Relaxed structures from a DFT study of the aqueous equilibrium [Co(C2H3O2)(H2O)5]⁺ + C2H3O2⁻ ⇌ [Co(C2H3O2)2(H2O)4] + H2O; ligand, in any protonation state: acetate

They can include metastable forms and fragments. Learned potentials proposed many of the starting structures.

A dissolved species (4 C, 1 Co, 14 H and 8 O atoms, quartet), relaxed in B3LYP-D4 in a continuum of water:
27
pbc="F F F"
Co -0.462 -0.721 -0.126
O -1.593 2.374 -0.736
C -0.626 2.021 -1.466
C -0.081 2.986 -2.497
O -0.049 0.888 -1.38
H 0.916 3.325 -2.17
H 0.049 2.474 -3.462
H -0.734 3.86 -2.618
O 1.153 -1.766 2.585
C 1.443 -0.587 2.244
C 2.472 0.188 3.04
O 0.905 0.021 1.26
H 2.96 -0.444 3.793
H 1.971 1.031 3.543
H 3.225 0.615 2.361
O -2.062 0.337 0.811
O -0.748 -2.515 0.982
O 1.144 -1.799 -1.109
O -1.927 -1.493 -1.524
H -1.647 -2.282 -2.015
H 0.876 -2.616 -1.559
H -1.602 -2.561 1.439
H -2.931 -0.047 0.622
H -0.051 -2.361 1.695
H -2.184 -0.848 -2.203
H 1.593 -1.27 -1.788
H -2.011 1.192 0.278

A dissolved species (4 C, 1 Co, 12 H and 7 O atoms, quartet), relaxed in B3LYP-D4 in a continuum of water:
24
pbc="F F F"
Co 0.216 0.382 -0.706
O -0.622 -1.072 0.505
C -0.509 -2.34 0.435
C -1.399 -3.156 1.347
O 0.278 -2.932 -0.354
H -1.424 -2.715 2.354
H -2.426 -3.125 0.947
H -1.071 -4.202 1.398
O 1.465 1.021 0.964
C 0.595 1.894 1.269
C 0.772 2.767 2.48
O -0.45 1.996 0.548
H 1.835 2.885 2.728
H 0.271 2.277 3.332
H 0.3 3.747 2.328
O 1.037 1.898 -1.986
O 1.454 -1.032 -1.668
O -1.41 0.146 -2.07
H 1.083 -1.877 -1.255
H 0.745 2.799 -1.771
H 0.873 1.792 -2.937
H 1.313 -1.108 -2.625
H -1.548 -0.756 -2.403
H -1.381 0.712 -2.859

A dissolved species (4 C, 1 Co, 10 H and 6 O atoms, quartet), relaxed in B3LYP-D4 in a continuum of water:
21
pbc="F F F"
Co 0.312 0.353 0.274
O -1.731 -0.34 0.379
C -1.491 -0.876 1.507
C -2.574 -1.579 2.275
O -0.316 -0.779 1.988
H -2.981 -0.872 3.018
H -2.163 -2.44 2.821
H -3.389 -1.895 1.612
O 0.636 1.174 -1.662
C 0.769 0.009 -2.165
C 1.038 -0.147 -3.636
O 0.67 -0.997 -1.4
H 0.216 0.316 -4.205
H 1.134 -1.203 -3.916
H 1.961 0.394 -3.895
O 2.371 0.352 0.733
O -0.156 2.154 1.269
H 2.645 0.863 1.511
H 2.977 0.61 0.019
H 0.537 2.834 1.288
H -0.466 2.067 2.185

A dissolved species (4 C, 1 Co, 14 H and 8 O atoms, quartet), relaxed in B3LYP-D4 in a continuum of water:
27
pbc="F F F"
Co 0.079 0.011 -0.011
O -0.348 0.131 2.023
C -1.249 -0.552 2.614
C -1.404 -0.349 4.104
O -1.979 -1.394 2.018
H -2.396 -0.668 4.449
H -1.22 0.699 4.378
H -0.645 -0.967 4.614
O 0.593 -0.231 -1.992
C 0.998 0.634 -2.84
C 1.465 0.102 -4.177
O 1.018 1.875 -2.619
H 1.828 0.907 -4.829
H 0.629 -0.42 -4.669
H 2.263 -0.64 -4.019
O 0.035 -2.152 0.241
O 2.169 0.103 0.529
O -2.035 -0.2 -0.477
O 0.006 2.132 -0.233
H -0.203 -2.626 -0.571
H 2.31 0.227 1.481
H -2.343 -0.642 0.348
H 0.6 2.602 0.373
H -0.738 -2.25 0.84
H -2.516 0.642 -0.525
H 2.662 0.823 0.102
H 0.419 2.205 -1.15

A dissolved species with 12 outer waters (4 C, 1 Co, 38 H and 20 O atoms, quartet), relaxed in B3LYP-D4 in a continuum of water:
63
pbc="F F F"
Co -0.493 0.096 0.36
O -1.291 0.158 2.325
C -2.318 -0.439 2.798
C -2.571 -0.282 4.28
O -3.091 -1.145 2.098
H -3.514 -0.754 4.58
H -2.584 0.787 4.543
H -1.737 -0.744 4.832
O 0.264 0.088 -1.632
C 0.45 1.042 -2.451
C 1.016 0.712 -3.811
O 0.218 2.255 -2.164
H 0.722 1.466 -4.552
H 0.706 -0.29 -4.136
H 2.115 0.719 -3.729
O 0.043 -1.918 0.674
O 1.43 0.673 1.109
O -2.411 -0.557 -0.391
O -1.045 2.165 0.133
H -0.035 -2.53 -0.094
H 1.37 0.906 2.063
H -2.789 -0.897 0.47
H -0.608 2.755 0.799
H -0.422 -2.39 1.408
H -2.955 0.239 -0.612
H 1.742 1.502 0.655
H -0.596 2.362 -0.737
O -1.359 -3.481 2.432
H -1.382 -4.196 1.751
H -2.192 -2.987 2.326
O -0.068 -3.66 -1.504
H -0.786 -3.177 -1.982
H 0.776 -3.216 -1.76
O 0.417 3.727 1.866
H 0.538 3.069 2.585
H 1.209 3.622 1.305
O 0.601 1.532 3.578
H 0.8 1.297 4.495
H -0.198 1.005 3.307
O -2.11 -2.188 -2.58
H -2.29 -1.618 -1.794
H -2.923 -2.695 -2.72
O 1.131 4.315 -3.738
H 0.987 5.107 -3.2
H 0.786 3.572 -3.186
O 2.284 2.865 -0.229
H 1.635 2.831 -0.959
H 3.098 2.435 -0.593
O -1.19 -5.324 0.388
H -0.608 -6.075 0.583
H -0.708 -4.792 -0.287
O 2.053 -2.002 -2.023
H 1.395 -1.273 -1.965
H 2.64 -1.814 -1.259
O 3.474 -0.903 0.137
H 2.741 -0.442 0.612
H 4.002 -1.339 0.823
O -3.655 1.865 -0.638
H -3.776 2.253 -1.517
H -2.776 2.189 -0.33
O 4.385 1.372 -1.171
H 5.273 1.621 -0.871
H 4.18 0.528 -0.701

A dissolved species with 12 outer waters (4 C, 1 Co, 36 H and 19 O atoms, quartet), relaxed in B3LYP-D4 in a continuum of water:
60
pbc="F F F"
Co -0.511 0.526 0.388
O -0.896 -1.184 1.56
C -1.288 -2.317 1.126
C -1.019 -3.528 1.987
O -1.859 -2.468 0.009
H -1.199 -3.299 3.046
H -1.627 -4.384 1.671
H 0.047 -3.791 1.882
O 0.686 1.577 1.849
C -0.351 2.032 2.423
C -0.235 2.919 3.628
O -1.488 1.692 1.964
H 0.65 3.564 3.549
H -0.106 2.273 4.513
H -1.143 3.52 3.765
O -0.116 2.18 -0.941
O 1.058 -0.492 -0.53
O -2.059 -0.044 -0.939
H 1.005 -1.318 -1.085
H -0.557 3.05 -0.731
H -0.413 1.909 -1.84
H 1.698 0.116 -0.965
H -2.096 -1.026 -0.742
H -1.734 0.088 -1.863
O -3.428 3.39 1.031
H -2.799 2.819 1.526
H -3.838 2.766 0.387
O 2.572 1.652 -1.284
H 2.928 1.866 -2.159
H 1.692 2.091 -1.231
O -0.785 -4.44 -1.537
H -1.294 -3.802 -0.978
H -1.34 -4.596 -2.316
O 1.192 -0.794 -3.964
H 1.246 -1.548 -3.328
H 1.1 -1.202 -4.838
O -0.868 0.806 -3.219
H -0.13 0.225 -3.545
H -1.359 1.087 -4.005
O 3.546 -3.241 -0.497
H 3.489 -2.531 0.185
H 4.37 -3.065 -0.977
O 2.925 -1.269 1.384
H 3.338 -0.38 1.468
H 2.166 -1.075 0.788
O 3.437 1.509 1.421
H 2.518 1.628 1.746
H 3.335 1.622 0.453
O -1.313 4.482 -0.286
H -2.151 4.173 0.15
H -1.597 5.018 -1.042
O 1.07 -1.265 3.562
H 0.299 -1.217 2.955
H 1.823 -1.299 2.936
O -4.383 1.447 -0.71
H -3.576 0.888 -0.811
H -4.592 1.75 -1.606
O 1.282 -2.7 -1.997
H 2.094 -3.002 -1.523
H 0.584 -3.389 -1.866
